Relaxed structures: F-43m BAs(110) on Amm2 BaTiO3(100)

5 cells of BAs(110) on 5 of BaTiO3(100), with [1-12] along [001]; the film is strained by +4.4% and −4.5% in the plane and +0.0% along its normal. The learned potential PET-MAD placed the film on the substrate, for up to three pairs of terminations. DFT then relaxed up to 6 Å on each side of the interface, with the rest of the substrate held and the rest of the film rigid, and the same atoms of each slab alone.

The interface (70 As, 70 B, 25 Ba, 75 O and 25 Ti atoms), relaxed in r2SCAN+rVV10:
265
Lattice="4.024 4.0134 0 -12.0191 8.0268 0 0 0 56" pbc="T T F"
O -1.946 2.065 6.65
O 2.067 2.065 6.65
Ba -3.998 4.011 6.697
Ba 0.015 4.011 6.697
O -5.949 6.078 6.65
O -1.935 6.078 6.65
Ba -12.015 8.024 6.697
Ba -8.001 8.024 6.697
Ba -3.988 8.024 6.697
O -5.938 10.091 6.65
Ti -2.029 1.973 8.542
Ti -6.032 5.987 8.542
Ti -2.019 5.986 8.542
Ti -10.035 10 8.542
Ti -6.022 10 8.542
O 0.071 2.046 8.556
O -5.968 4.082 8.556
O -1.955 4.082 8.556
O 2.058 4.082 8.556
O -7.945 6.06 8.556
O -3.932 6.06 8.556
O 0.082 6.06 8.556
O -9.971 8.095 8.556
O -5.958 8.095 8.556
O -7.935 10.073 8.556
O -1.947 2.062 10.585
O 2.067 2.062 10.585
Ba -3.997 4.017 10.593
Ba 0.017 4.017 10.593
O -5.95 6.075 10.585
O -1.936 6.075 10.585
Ba -12.013 8.03 10.593
Ba -8 8.03 10.593
Ba -3.986 8.03 10.593
O -5.939 10.089 10.585
Ti -2.043 1.965 12.555
Ti 1.971 1.965 12.555
O 0.087 2.055 12.555
O -5.961 4.095 12.555
O -1.947 4.095 12.555
O 2.066 4.095 12.555
Ti -6.046 5.979 12.555
Ti -2.032 5.979 12.555
O -7.929 6.069 12.555
O -3.916 6.069 12.555
O 0.097 6.069 12.555
O -9.963 8.108 12.555
O -5.95 8.108 12.555
Ti -6.035 9.992 12.555
O -7.919 10.082 12.555
Ba 0.005 0.005 14.541
O -1.946 2.062 14.541
O 2.067 2.062 14.541
Ba -3.998 4.019 14.541
Ba 0.016 4.019 14.541
O -5.949 6.075 14.541
O -1.936 6.075 14.541
Ba -8 8.032 14.541
Ba -3.987 8.032 14.541
O -5.939 10.088 14.541
Ti -2.043 1.965 16.526
Ti 1.971 1.965 16.526
O 0.087 2.055 16.526
O -5.961 4.095 16.526
O -1.947 4.095 16.526
O 2.066 4.095 16.526
Ti -6.046 5.979 16.526
Ti -2.032 5.979 16.526
O -7.929 6.069 16.526
O -3.916 6.069 16.526
O 0.097 6.069 16.526
O -9.963 8.108 16.526
O -5.95 8.108 16.526
Ti -6.035 9.992 16.526
O -7.919 10.082 16.526
Ba 0.005 0.005 18.512
O -1.946 2.062 18.512
O 2.067 2.062 18.512
Ba -3.998 4.019 18.512
Ba 0.016 4.019 18.512
O -5.949 6.075 18.512
O -1.936 6.075 18.512
Ba -8 8.032 18.512
Ba -3.987 8.032 18.512
O -5.939 10.088 18.512
Ti -2.049 1.944 20.464
O 0.084 2.063 20.504
O -5.98 4.084 20.497
O -1.969 4.089 20.469
O 2.072 4.122 20.482
Ti -2.075 5.945 20.465
Ti -6.066 5.965 20.484
O 0.094 6.04 20.515
O -7.914 6.081 20.483
O -3.929 6.053 20.47
O -9.928 8.137 20.513
O -5.932 8.126 20.5
Ti -10.035 9.998 20.536
Ti -6.017 10.002 20.495
O -7.884 10.123 20.533
Ba -4.098 3.971 22.448
O -1.961 2.097 22.516
O 2.039 2.171 22.46
Ba -0.018 3.976 22.459
O -5.949 6.049 22.486
O -2.03 5.979 22.483
Ba -4.004 7.998 22.531
Ba -11.922 8.093 22.524
Ba -7.883 8.068 22.533
O -5.852 10.125 22.483
O 2.058 4.19 24.336
O -0.11 6.017 24.324
O -9.87 8.292 24.281
Ti -2.383 1.935 24.376
Ti -6.034 5.823 24.438
Ti -2.183 5.776 24.39
O -3.983 5.958 24.394
O -7.861 6.149 24.435
Ti -5.796 10.058 24.419
O -1.984 3.938 24.503
O -6.049 4.056 24.488
O -5.847 8.302 24.506
Ti -9.577 10.073 24.499
O -7.773 10.202 24.475
O 1.74 2.153 26.171
As -5.818 6.793 27.1
As -9.123 7.569 27.094
As -0.249 0.39 27.205
As 0.585 5.199 27.201
As -2.557 6.077 27.164
B -10.427 9.312 27.251
B -7.28 8.155 27.549
B -4.003 7.431 27.606
B -1.607 1.763 27.685
B -0.744 6.634 27.708
B -2.682 4.86 28.948
B -5.92 5.657 28.935
B -9.156 6.462 28.917
As -3.765 8.9 28.945
As -6.992 9.656 28.911
B -8.35 11.257 28.939
As 1.846 2.408 28.976
As -1.34 3.273 28.954
B 0.521 4.006 28.993
As -4.54 4.111 28.976
As -0.149 0.413 30.628
As 0.671 5.244 30.638
As -2.535 6.062 30.63
As -5.762 6.858 30.624
As -8.981 7.646 30.625
B -3.91 7.655 30.644
B -7.133 8.454 30.636
B -1.511 2.027 30.651
B -0.686 6.854 30.656
B -10.335 9.259 30.653
As 1.863 2.437 32.323
As -1.346 3.24 32.323
As -4.554 4.043 32.323
B 0.5 4.049 32.323
B -2.709 4.851 32.323
B -5.917 5.654 32.323
B -9.126 6.457 32.323
As -3.739 8.859 32.323
As -6.947 9.661 32.323
B -8.311 11.273 32.323
As -0.149 0.43 34.013
B -1.512 2.042 34.013
As 0.666 5.247 34.013
As -2.542 6.049 34.013
As -5.751 6.852 34.013
B -0.697 6.858 34.013
As -8.959 7.655 34.013
B -3.905 7.661 34.013
B -7.114 8.463 34.013
B -10.323 9.266 34.013
As 1.863 2.437 35.703
As -1.346 3.24 35.703
As -4.554 4.043 35.703
B 0.5 4.049 35.703
B -2.709 4.851 35.703
B -5.917 5.654 35.703
B -9.126 6.457 35.703
As -3.739 8.859 35.703
As -6.947 9.661 35.703
B -8.311 11.273 35.703
As -0.149 0.43 37.393
B -1.512 2.042 37.393
As 0.666 5.247 37.393
As -2.542 6.049 37.393
As -5.751 6.852 37.393
B -0.697 6.858 37.393
As -8.959 7.655 37.393
B -3.905 7.661 37.393
B -7.114 8.463 37.393
B -10.323 9.266 37.393
As 1.863 2.437 39.083
As -1.346 3.24 39.083
As -4.554 4.043 39.083
B 0.5 4.049 39.083
B -2.709 4.851 39.083
B -5.917 5.654 39.083
B -9.126 6.457 39.083
As -3.739 8.859 39.083
As -6.947 9.661 39.083
B -8.311 11.273 39.083
As -0.149 0.43 40.773
B -1.512 2.042 40.773
As 0.666 5.247 40.773
As -2.542 6.049 40.773
As -5.751 6.852 40.773
B -0.697 6.858 40.773
As -8.959 7.655 40.773
B -3.905 7.661 40.773
B -7.114 8.463 40.773
B -10.323 9.266 40.773
As 1.863 2.437 42.463
As -1.346 3.24 42.463
As -4.554 4.043 42.463
B 0.5 4.049 42.463
B -2.709 4.851 42.463
B -5.917 5.654 42.463
B -9.126 6.457 42.463
As -3.739 8.859 42.463
As -6.947 9.661 42.463
B -8.311 11.273 42.463
As -0.149 0.43 44.153
B -1.512 2.042 44.153
As 0.666 5.247 44.153
As -2.542 6.049 44.153
As -5.751 6.852 44.153
B -0.697 6.858 44.153
As -8.959 7.655 44.153
B -3.905 7.661 44.153
B -7.114 8.463 44.153
B -10.323 9.266 44.153
As 1.861 2.435 45.841
As -1.347 3.238 45.841
As -4.556 4.04 45.841
B 0.5 4.046 45.826
B -2.709 4.849 45.826
B -5.917 5.652 45.826
B -9.126 6.454 45.826
As -3.74 8.857 45.841
As -6.949 9.659 45.841
B -8.31 11.27 45.826
As -0.154 0.46 47.529
B -1.51 2.038 47.538
As 0.661 5.276 47.529
As -2.548 6.079 47.529
As -5.756 6.882 47.529
B -0.695 6.854 47.538
As -8.965 7.685 47.529
B -3.903 7.657 47.538
B -7.112 8.459 47.538
B -10.32 9.262 47.538
B 0.391 3.781 48.82
B -2.818 4.584 48.82
B -6.027 5.387 48.82
B -9.235 6.19 48.82
B -8.42 11.006 48.82
As 1.776 2.385 49.363
As -1.433 3.188 49.363
As -4.641 3.991 49.363
As -3.826 8.807 49.363
As -7.034 9.61 49.363

The strained slab of F-43m BAs(110) alone (70 As and 70 B atoms), relaxed in r2SCAN+rVV10:
140
Lattice="4.024 4.0134 0 -12.0191 8.0268 0 0 0 35.84" pbc="T T F"
As -0.281 0.37 6.787
As 0.534 5.186 6.787
As -2.675 5.988 6.787
As -5.883 6.791 6.787
As -9.092 7.594 6.787
B -1.67 1.764 7.335
B -0.855 6.58 7.335
B -4.064 7.382 7.335
B -7.273 8.185 7.335
B -10.481 8.988 7.335
As 1.82 2.462 8.628
As -1.388 3.265 8.628
B 0.467 4.042 8.621
As -4.597 4.067 8.628
B -2.741 4.845 8.62
B -5.95 5.647 8.62
B -9.159 6.45 8.62
As -3.782 8.883 8.628
As -6.991 9.686 8.628
B -8.343 11.266 8.621
As -0.183 0.423 10.309
B -1.547 2.031 10.329
As 0.632 5.239 10.309
As -2.576 6.042 10.309
As -5.785 6.845 10.309
B -0.731 6.847 10.329
As -8.994 7.647 10.309
B -3.94 7.65 10.329
B -7.149 8.453 10.329
B -10.357 9.255 10.329
As 1.831 2.434 12.004
As -1.377 3.236 12.004
As -4.586 4.039 12.004
B 0.468 4.045 12.004
B -2.74 4.848 12.004
B -5.949 5.65 12.004
B -9.158 6.453 12.004
As -3.77 8.855 12.004
As -6.979 9.658 12.004
B -8.342 11.269 12.004
As -0.18 0.427 13.694
B -1.544 2.038 13.694
As 0.635 5.243 13.694
As -2.574 6.046 13.694
As -5.782 6.848 13.694
B -0.728 6.854 13.694
As -8.991 7.651 13.694
B -3.937 7.657 13.694
B -7.146 8.46 13.694
B -10.354 9.262 13.694
As 1.831 2.434 15.384
As -1.377 3.236 15.384
As -4.586 4.039 15.384
B 0.468 4.045 15.384
B -2.74 4.848 15.384
B -5.949 5.65 15.384
B -9.158 6.453 15.384
As -3.77 8.855 15.384
As -6.979 9.658 15.384
B -8.342 11.269 15.384
As -0.18 0.427 17.074
B -1.544 2.038 17.074
As 0.635 5.243 17.074
As -2.574 6.046 17.074
As -5.782 6.848 17.074
B -0.728 6.854 17.074
As -8.991 7.651 17.074
B -3.937 7.657 17.074
B -7.146 8.46 17.074
B -10.354 9.262 17.074
As 1.831 2.434 18.764
As -1.377 3.236 18.764
As -4.586 4.039 18.764
B 0.468 4.045 18.764
B -2.74 4.848 18.764
B -5.949 5.65 18.764
B -9.158 6.453 18.764
As -3.77 8.855 18.764
As -6.979 9.658 18.764
B -8.342 11.269 18.764
As -0.18 0.427 20.454
B -1.544 2.038 20.454
As 0.635 5.243 20.454
As -2.574 6.046 20.454
As -5.782 6.848 20.454
B -0.728 6.854 20.454
As -8.991 7.651 20.454
B -3.937 7.657 20.454
B -7.146 8.46 20.454
B -10.354 9.262 20.454
As 1.831 2.434 22.144
As -1.377 3.236 22.144
As -4.586 4.039 22.144
B 0.468 4.045 22.144
B -2.74 4.848 22.144
B -5.949 5.65 22.144
B -9.158 6.453 22.144
As -3.77 8.855 22.144
As -6.979 9.658 22.144
B -8.342 11.269 22.144
As -0.18 0.427 23.834
B -1.544 2.038 23.834
As 0.635 5.243 23.834
As -2.574 6.046 23.834
As -5.782 6.848 23.834
B -0.728 6.854 23.834
As -8.991 7.651 23.834
B -3.937 7.657 23.834
B -7.146 8.46 23.834
B -10.354 9.262 23.834
As 1.83 2.431 25.522
As -1.379 3.234 25.522
As -4.587 4.037 25.522
B 0.468 4.043 25.507
B -2.74 4.845 25.507
B -5.949 5.648 25.507
B -9.157 6.451 25.507
As -3.772 8.853 25.522
As -6.981 9.656 25.522
B -8.342 11.267 25.507
As -0.186 0.457 27.21
B -1.541 2.034 27.22
As 0.629 5.273 27.21
As -2.579 6.075 27.21
As -5.788 6.878 27.21
B -0.726 6.85 27.22
As -8.996 7.681 27.21
B -3.935 7.653 27.22
B -7.143 8.456 27.22
B -10.352 9.258 27.22
B 0.359 3.778 28.501
B -2.849 4.58 28.501
B -6.058 5.383 28.501
B -5.243 10.199 28.501
B -8.451 11.002 28.501
As 1.745 2.382 29.044
As -1.464 3.185 29.044
As -4.673 3.987 29.044
As -3.857 8.803 29.044
As -7.066 9.606 29.044

The interface (70 As, 70 B, 25 Ba, 75 O and 25 Ti atoms), relaxed in r2SCAN+rVV10:
265
Lattice="4.024 4.0134 0 -12.0191 8.0268 0 0 0 57.6" pbc="T T F"
O 0.157 2.097 7.206
O -5.915 4.159 7.207
O -1.902 4.159 7.207
O 2.112 4.159 7.207
O -7.859 6.111 7.206
O -3.846 6.111 7.206
O 0.167 6.111 7.206
O -9.918 8.173 7.207
O -5.905 8.173 7.207
O -7.849 10.124 7.206
Ti -2.057 1.95 7.327
Ti 1.956 1.95 7.327
Ti -6.06 5.963 7.327
Ti -2.047 5.963 7.327
Ti -6.049 9.977 7.327
Ba -3.994 4.019 9.124
Ba 0.019 4.019 9.124
Ba -12.011 8.033 9.124
Ba -7.997 8.033 9.124
Ba -3.984 8.033 9.124
O -1.939 2.068 9.206
O 2.075 2.068 9.206
O -5.942 6.081 9.206
O -1.928 6.081 9.206
O -5.931 10.095 9.206
Ti -2.062 1.947 11.208
Ti 1.951 1.947 11.208
O 0.108 2.064 11.192
O -5.95 4.114 11.193
O -1.936 4.114 11.193
O 2.077 4.114 11.193
Ti -6.065 5.961 11.208
Ti -2.051 5.961 11.208
O -7.908 6.078 11.192
O -3.895 6.078 11.192
O 0.118 6.078 11.192
O -9.953 8.127 11.193
O -5.939 8.127 11.193
Ti -6.054 9.974 11.208
O -7.898 10.091 11.192
Ba 0.005 0.005 13.173
O -1.946 2.062 13.173
O 2.067 2.062 13.173
Ba -3.998 4.019 13.173
Ba 0.016 4.019 13.173
O -5.949 6.075 13.173
O -1.936 6.075 13.173
Ba -8 8.032 13.173
Ba -3.987 8.032 13.173
O -5.939 10.088 13.173
Ti -2.043 1.965 15.159
Ti 1.971 1.965 15.159
O 0.087 2.055 15.159
O -5.961 4.095 15.159
O -1.947 4.095 15.159
O 2.066 4.095 15.159
Ti -6.046 5.979 15.159
Ti -2.032 5.979 15.159
O -7.929 6.069 15.159
O -3.916 6.069 15.159
O 0.097 6.069 15.159
O -9.963 8.108 15.159
O -5.95 8.108 15.159
Ti -6.035 9.992 15.159
O -7.919 10.082 15.159
Ba 0.005 0.005 17.145
O -1.946 2.062 17.145
O 2.067 2.062 17.145
Ba -3.998 4.019 17.145
Ba 0.016 4.019 17.145
O -5.949 6.075 17.145
O -1.936 6.075 17.145
Ba -8 8.032 17.145
Ba -3.987 8.032 17.145
O -5.939 10.088 17.145
Ti -2.043 1.965 19.131
Ti 1.971 1.965 19.131
O 0.087 2.055 19.131
O -5.961 4.095 19.131
O -1.947 4.095 19.131
O 2.066 4.095 19.131
Ti -6.046 5.979 19.131
Ti -2.032 5.979 19.131
O -7.929 6.069 19.131
O -3.916 6.069 19.131
O 0.097 6.069 19.131
O -9.963 8.108 19.131
O -5.95 8.108 19.131
Ti -6.035 9.992 19.131
O -7.919 10.082 19.131
Ba 0.007 0.016 21.1
O -1.953 2.063 21.088
O 2.065 2.068 21.081
Ba -3.998 4.018 21.104
Ba 0.014 4.025 21.105
O -5.949 6.07 21.077
O -1.94 6.07 21.085
Ba -7.996 8.037 21.095
Ba -3.984 8.031 21.098
O -5.937 10.09 21.076
Ti 1.989 1.996 23.148
O 0.072 2.058 23.125
O -5.974 4.07 23.121
O -1.959 4.076 23.128
O 2.06 4.087 23.118
O -7.946 6.061 23.099
O -3.941 6.058 23.116
O 0.073 6.064 23.135
O -9.968 8.102 23.106
O -5.958 8.093 23.109
Ti -6.014 10.013 23.14
O -7.929 10.083 23.105
Ti -2.038 1.991 23.165
Ti -6.036 5.986 23.15
Ti -2.032 5.991 23.166
O -1.963 2.062 25.04
Ba -4.027 4.011 25.043
Ba 0.023 4.007 25.028
O -5.959 6.069 25.009
O -1.974 6.073 25.034
Ba -11.992 8.044 24.999
Ba -4.024 8.034 25.018
Ba -8.004 8.051 24.983
O -9.931 10.095 25.016
O -5.915 10.091 25.001
As -0.512 1.804 28.196
As -6.102 4.212 28.198
As -1.297 5.018 28.2
As -6.89 7.427 28.231
As -7.712 10.629 28.229
B -1.895 3.194 28.732
B -7.488 5.601 28.737
B -2.681 6.406 28.73
B 2.923 3.999 28.752
B -8.292 8.808 28.761
B 0.637 1.859 30.029
As -3.389 2.913 30.036
As 1.422 3.716 30.04
B -4.965 4.273 30.037
B -0.157 5.071 30.038
As -4.173 6.127 30.039
B -5.747 7.489 30.045
As -9.797 8.535 30.041
As -4.962 9.342 30.038
B -6.549 10.693 30.035
As -0.558 1.704 31.719
B -2.161 3.072 31.74
B 2.657 3.874 31.74
As -1.352 4.916 31.723
B -7.767 5.484 31.742
B -2.951 6.285 31.743
As -6.958 7.327 31.723
As -2.143 8.129 31.721
B -8.565 8.693 31.741
As -7.754 10.534 31.72
B 0.638 1.864 33.416
As -3.367 2.905 33.416
As 1.451 3.708 33.416
B -4.975 4.272 33.416
B -0.156 5.075 33.416
As -4.161 6.116 33.416
B -5.769 7.483 33.416
As -9.773 8.524 33.416
As -4.955 9.326 33.416
B -6.563 10.694 33.416
As -0.56 1.701 35.106
B -2.168 3.068 35.106
B 2.65 3.871 35.106
As -1.355 4.912 35.106
B -7.781 5.476 35.106
B -2.963 6.279 35.106
As -6.967 7.32 35.106
As -2.149 8.122 35.106
B -8.575 8.687 35.106
As -7.761 10.53 35.106
B 0.638 1.864 36.796
As -3.367 2.905 36.796
As 1.451 3.708 36.796
B -4.975 4.272 36.796
B -0.156 5.075 36.796
As -4.161 6.116 36.796
B -5.769 7.483 36.796
As -9.773 8.524 36.796
As -4.955 9.326 36.796
B -6.563 10.694 36.796
As -0.56 1.701 38.486
B -2.168 3.068 38.486
B 2.65 3.871 38.486
As -1.355 4.912 38.486
B -7.781 5.476 38.486
B -2.963 6.279 38.486
As -6.967 7.32 38.486
As -2.149 8.122 38.486
B -8.575 8.687 38.486
As -7.761 10.53 38.486
B 0.638 1.864 40.176
As -3.367 2.905 40.176
As 1.451 3.708 40.176
B -4.975 4.272 40.176
B -0.156 5.075 40.176
As -4.161 6.116 40.176
B -5.769 7.483 40.176
As -9.773 8.524 40.176
As -4.955 9.326 40.176
B -6.563 10.694 40.176
As -0.56 1.701 41.866
B -2.168 3.068 41.866
B 2.65 3.871 41.866
As -1.355 4.912 41.866
B -7.781 5.476 41.866
B -2.963 6.279 41.866
As -6.967 7.32 41.866
As -2.149 8.122 41.866
B -8.575 8.687 41.866
As -7.761 10.53 41.866
B 0.638 1.864 43.556
As -3.367 2.905 43.556
As 1.451 3.708 43.556
B -4.975 4.272 43.556
B -0.156 5.075 43.556
As -4.161 6.116 43.556
B -5.769 7.483 43.556
As -9.773 8.524 43.556
As -4.955 9.326 43.556
B -6.563 10.694 43.556
As -0.56 1.701 45.246
B -2.168 3.068 45.246
B 2.65 3.871 45.246
As -1.355 4.912 45.246
B -7.781 5.476 45.246
B -2.963 6.279 45.246
As -6.967 7.32 45.246
As -2.149 8.122 45.246
B -8.575 8.687 45.246
As -7.761 10.53 45.246
B 0.64 1.864 46.919
As -3.365 2.907 46.934
As 1.454 3.709 46.934
B -4.972 4.272 46.919
B -0.154 5.075 46.919
As -4.159 6.117 46.934
B -5.766 7.483 46.919
As -9.771 8.525 46.934
As -4.953 9.328 46.934
B -6.561 10.694 46.919
As -0.59 1.706 48.623
B -2.164 3.066 48.632
B 2.654 3.869 48.632
As -1.385 4.917 48.623
B -7.777 5.474 48.632
B -2.959 6.277 48.632
As -6.997 7.325 48.623
As -2.179 8.128 48.623
B -8.571 8.685 48.632
As -7.791 10.536 48.623
B 0.905 1.973 49.913
B -4.707 4.381 49.913
B 0.111 5.184 49.913
B -5.501 7.591 49.913
B -6.295 10.802 49.913
As -3.315 2.992 50.456
As 1.504 3.794 50.456
As -4.109 6.202 50.456
As -9.721 8.61 50.456
As -4.903 9.413 50.456
